Relaxed surfaces of InAlSn4Na2 (P21)

Miller indices refer to the conventional cell with roughly a = 11.2 Å, b = 6.2 Å, c = 6.5 Å, beta = 90.2°. A slab's termination, or an adsorbate's site, needn't be the most stable one. Unless it was free, the lattice is the bulk crystal's, which may come from another functional.

A (101) slab (4 Al, 4 In, 8 Na and 16 Sn atoms), relaxed in r2SCAN+rVV10 with the first 12 atoms held:
32
Lattice="6.2415 0 0 0 12.9402 0 0 0 24.9404" pbc="T T F"
Al 3.235 2.208 11.035
Sn 1.176 4.013 11.131
In 2.985 8.8 11.253
Sn 0.952 10.781 11.28
Na 5.193 6.421 11.362
Na 4.152 11.913 11.93
Na 1.031 0.952 13.01
Na 2.072 6.444 13.578
Sn 4.072 2.085 13.661
In 6.105 4.065 13.688
Sn 4.297 8.852 13.81
Al 0.114 10.658 13.905
Na 1.066 10.622 7.531
Sn 4.088 5.523 7.788
Sn 3.975 11.634 7.757
Na 1.951 3.208 8.06
In 5.786 0.736 8.558
Al 6.018 7.257 8.603
Sn 5.146 3.364 9.451
Sn 5.147 9.647 9.533
Sn 2.142 0.036 9.706
Sn 2.102 6.444 9.803
Sn 5.223 6.421 15.138
Sn 5.263 12.83 15.234
Sn 2.026 3.218 15.408
Sn 2.025 9.501 15.489
Al 2.898 5.609 16.338
In 2.665 12.13 16.383
Na 5.072 9.657 16.88
Sn 0.854 1.231 17.184
Sn 0.967 7.343 17.152
Na 4.187 2.243 17.409

A (301) slab (8 Al, 8 In, 16 Na and 32 Sn atoms), relaxed in r2SCAN+rVV10 with the first 28 atoms held:
64
Lattice="6.2415 0 0 0 22.378 0 0 0 26.5346" pbc="T T F"
Na 5.193 16.199 10.695
Sn 5.167 1.248 10.795
Al 0.114 21.139 10.775
Na 1.031 6.701 11.62
Sn 4.072 8.007 11.617
Sn 4.297 19.528 11.596
Sn 0.952 3.141 11.68
Na 4.152 4.447 11.676
Sn 1.176 13.998 11.7
Sn 2.046 9.901 12.501
Al 3.235 12.387 12.521
In 2.985 1.413 12.648
Na 2.072 17.328 12.601
Sn 2.089 21.078 12.645
In 6.105 15.323 13.887
Sn 5.21 18.036 13.889
Na 5.193 21.786 13.933
Al 0.114 4.349 14.014
Sn 5.167 6.835 14.034
Sn 4.297 2.738 14.835
Sn 0.952 8.729 14.918
Na 4.152 10.035 14.914
Na 1.031 12.289 14.859
Sn 4.072 13.595 14.855
Sn 1.176 19.586 14.938
Sn 2.046 15.488 15.739
Na 2.072 0.537 15.84
Al 3.235 17.975 15.759
Al 6.127 15.473 7.854
Sn 5.555 18.085 7.925
Na 4.281 10.174 7.996
In 5.935 4.212 8.079
Sn 5.488 7.018 8.108
Sn 4.189 13.591 8.107
Na 4.175 21.19 8.134
Sn 4.053 2.121 8.235
Na 1.075 1.075 8.33
Sn 1.312 8.847 8.382
Sn 1.121 20.196 8.365
Na 1.292 12.277 8.543
Sn 2.268 4.235 9.238
Al 3.071 6.892 9.256
Sn 2.172 15.432 9.334
In 3.014 18.221 9.298
Sn 5.144 12.546 10.648
In 6.085 9.85 10.736
In 2.964 6.886 15.798
Sn 2.024 4.19 15.887
Sn 5.292 1.304 17.201
In 6.135 20.893 17.237
Al 6.192 9.844 17.279
Sn 5.389 12.501 17.297
Na 4.413 4.459 17.991
Sn 4.433 7.889 18.152
Na 4.196 15.661 18.205
Sn 4.242 18.918 18.169
Sn 0.932 14.615 18.3
Sn 1.068 3.145 18.427
Sn 2.368 9.718 18.426
Na 1.054 17.924 18.4
Na 1.16 6.562 18.539
In 2.814 12.524 18.456
Sn 2.434 21.029 18.61
Al 3.006 1.263 18.68

A (10-1) slab (4 Al, 4 In, 8 Na and 16 Sn atoms), relaxed in r2SCAN+rVV10 with the first 12 atoms held:
32
Lattice="6.2415 0 0 0 12.9541 0 0 0 24.8761" pbc="T T F"
In 6.105 7.485 11.002
Al 0.114 0.882 11.217
Sn 2.046 5.633 11.172
Sn 2.089 11.966 11.161
Na 4.152 3.22 11.311
Na 5.193 10.679 11.872
Na 2.072 8.775 13.004
Na 1.031 3.28 13.565
Sn 5.167 0.867 13.704
Al 3.235 5.619 13.659
Sn 5.21 7.489 13.715
In 2.985 11.969 13.874
Sn 5.481 4.289 7.731
Sn 5.341 10.759 7.735
Na 1.149 6.765 7.984
Na 1.251 0 8.141
In 3.441 2.449 8.428
Al 3.605 8.961 8.736
Sn 4.117 6.361 9.266
Sn 4.325 12.871 9.515
Sn 1.136 9.708 9.642
Sn 0.979 3.193 9.886
Sn 4.1 3.307 14.99
Sn 4.257 9.747 15.234
Sn 1.204 6.583 15.361
Sn 0.997 0.14 15.61
Al 0.484 10.493 16.14
In 0.32 4.051 16.448
Na 4.372 6.501 16.735
Na 4.269 12.689 16.892
Sn 2.36 2.212 17.145
Sn 2.22 8.696 17.141

A (20-1) slab (6 Al, 6 In, 12 Na and 24 Sn atoms), relaxed in r2SCAN+rVV10 with the first 18 atoms held:
48
Lattice="6.2415 0 0 0 17.1207 0 0 0 27.5728" pbc="T T F"
In 2.985 6.528 11.643
In 6.105 15.471 11.697
Sn 5.167 8.333 12.088
Sn 4.297 4.028 12.186
Na 1.031 10.659 12.745
Sn 2.089 2.533 13.311
Na 5.193 1.085 13.562
Sn 0.952 6.882 13.592
Al 3.235 12.839 13.598
Al 0.114 4.282 13.975
Sn 4.072 10.239 13.981
Na 2.072 16.036 14.011
Sn 5.21 14.588 14.262
Na 4.152 6.461 14.828
Sn 1.176 13.092 15.387
Sn 2.046 8.788 15.485
In 2.985 1.65 15.876
In 6.105 10.593 15.93
Sn 5.344 13.481 7.53
In 3.286 11.559 7.864
Sn 3.99 8.879 8.619
Na 1.116 15.644 8.603
Sn 1.931 7.022 8.972
Na 5.187 5.843 9.151
Sn 0.812 11.746 9.242
Na 2.056 3.789 9.743
Al 0.234 9.069 9.737
Sn 4.07 14.986 9.71
Sn 5.294 2.605 9.813
Al 3.579 0.516 9.987
Na 4.429 11.557 10.942
Sn 1.103 0.908 11.118
Sn 1.984 13.567 11.217
Sn 5.105 3.554 16.356
Sn 4.224 16.212 16.454
Na 1.309 5.564 16.631
Al 0.458 16.605 17.586
Al 3.354 8.052 17.836
Na 5.177 13.332 17.83
Sn 2.173 14.515 17.76
Sn 0.95 2.135 17.863
Sn 3.932 5.375 18.331
Na 2.066 11.278 18.422
Sn 5.052 10.098 18.601
Na 4.237 1.477 18.97
Sn 0.869 8.242 18.954
In 0.166 5.562 19.709
Sn 2.224 3.64 20.043

A (110) slab (8 Al, 8 In, 16 Na and 32 Sn atoms), relaxed in r2SCAN+rVV10 with the first 22 atoms held:
64
Lattice="12.9167 0 0 0.0139 12.8403 0 0 0 25.729" pbc="T T F"
Sn 5.325 1.834 11.016
Sn 11.784 1.834 11.016
Na 2.275 3.4 11.978
Na 8.733 3.4 11.978
Sn 4.247 7.654 11.984
Sn 10.706 7.654 11.984
In 6.349 12.197 11.964
In 12.807 12.197 11.964
In 0.137 6.032 12.106
In 6.596 6.032 12.106
Sn 4.106 10.486 12.514
Sn 10.564 10.486 12.514
Na 0.98 9.273 12.864
Na 7.439 9.273 12.864
Sn 5.524 3.643 13.275
Sn 11.982 3.643 13.275
Sn 2.38 6.467 13.85
Sn 8.839 6.467 13.85
Na 4.198 0.853 14.132
Na 10.656 0.853 14.132
Sn 0.962 12.464 14.61
Sn 7.421 12.464 14.61
Na 1.292 12.417 7.558
Sn 8.127 9.277 8.332
Sn 1.609 9.257 8.357
Sn 7.269 2.436 8.862
Sn 0.854 2.473 8.949
Na 10.978 4.229 8.868
Na 4.582 4.283 8.883
Sn 12.376 7.273 9.044
Sn 5.992 7.351 9.105
Na 5.259 10.565 9.377
Sn 7.837 5.223 9.533
Sn 1.419 5.272 9.54
Al 9.637 7.326 9.495
Al 3.244 7.367 9.462
Na 11.532 10.323 9.475
Al 9.273 1.001 10.028
Al 2.861 1.003 10.081
Sn 8.612 11.254 10.442
Sn 2.172 11.241 10.46
Sn 7.642 2.428 14.784
Al 9.797 4.115 14.87
Sn 1.17 2.511 15.031
Al 3.426 4.219 15.027
Na 5.528 6.742 15.099
Al 3.22 10.89 15.101
Al 9.631 10.853 15.078
Na 12.176 6.318 15.441
Sn 2.196 8.491 15.983
Sn 8.57 8.475 15.975
Sn 11.749 11.993 16.543
Sn 5.309 12.086 16.612
In 5.791 9.356 16.933
In 11.875 2.312 16.959
In 7.258 4.094 17.036
In 12.389 9.182 17.059
Na 8.627 0.547 17.389
Sn 4.544 4.83 17.492
Na 3.714 1.802 17.621
Sn 10.099 4.576 17.583
Sn 10.287 7.506 18.183
Sn 3.851 7.578 18.214
Na 7.127 6.873 18.621

A (111) slab (6 Al, 6 In, 12 Na and 24 Sn atoms), relaxed in r2SCAN+rVV10 with the first 16 atoms held:
48
Lattice="8.9814 0 0 4.3473 12.082 0 0 0 26.4065" pbc="T T F"
Na 8.247 10.12 11.578
Na 7.732 4.066 11.741
Na 4.688 8.78 12.014
Sn 3.904 1.428 12.898
Sn 0.999 1.595 12.976
Sn 10.584 7.563 13.015
Sn 7.707 7.334 13.237
Sn 4.808 4.157 13.288
Sn 11.116 10.38 13.327
In 4.66 11.293 14.354
Na 6.946 1.644 14.629
In 2.669 5.457 14.626
Al 8.98 11.494 14.631
Al 6.982 5.123 14.683
Sn 9.363 3.741 14.828
Sn 6.971 9.665 14.768
Na 3.302 5.815 7.681
Na 12.773 11.785 7.7
Na 8.917 8.742 8.083
Sn 5.197 3.312 8.54
Sn 8.043 3.107 8.876
Sn 11.949 8.935 8.911
Sn 5.835 9.278 8.942
Sn 9.244 5.62 9.203
Sn 6.496 11.861 9.626
In 4.72 0.948 10.116
Na 2.285 3.238 10.368
In 7.029 7.034 10.364
Al 8.881 1 10.488
Al 11.399 6.756 10.544
Sn 4.765 5.306 10.639
Sn 11.234 11.227 10.562
Na 3.65 8.375 15.576
Na 3.361 2.333 15.721
Sn 5.634 0.128 17.142
Sn 12.882 11.989 17.08
Sn 6.262 5.907 17.165
Na 9.355 6.093 17.348
Sn 3.482 5.68 17.414
Sn 9.586 2.547 17.536
Sn 6.932 8.668 17.487
In 9.658 9.465 17.807
Al 4.527 9.656 18.271
In 7.014 3.5 18.521
Al 3.068 3.268 18.56
Na 6.937 11.913 18.566
Sn 11.66 7.923 19.056
Sn 5.058 1.697 19.574
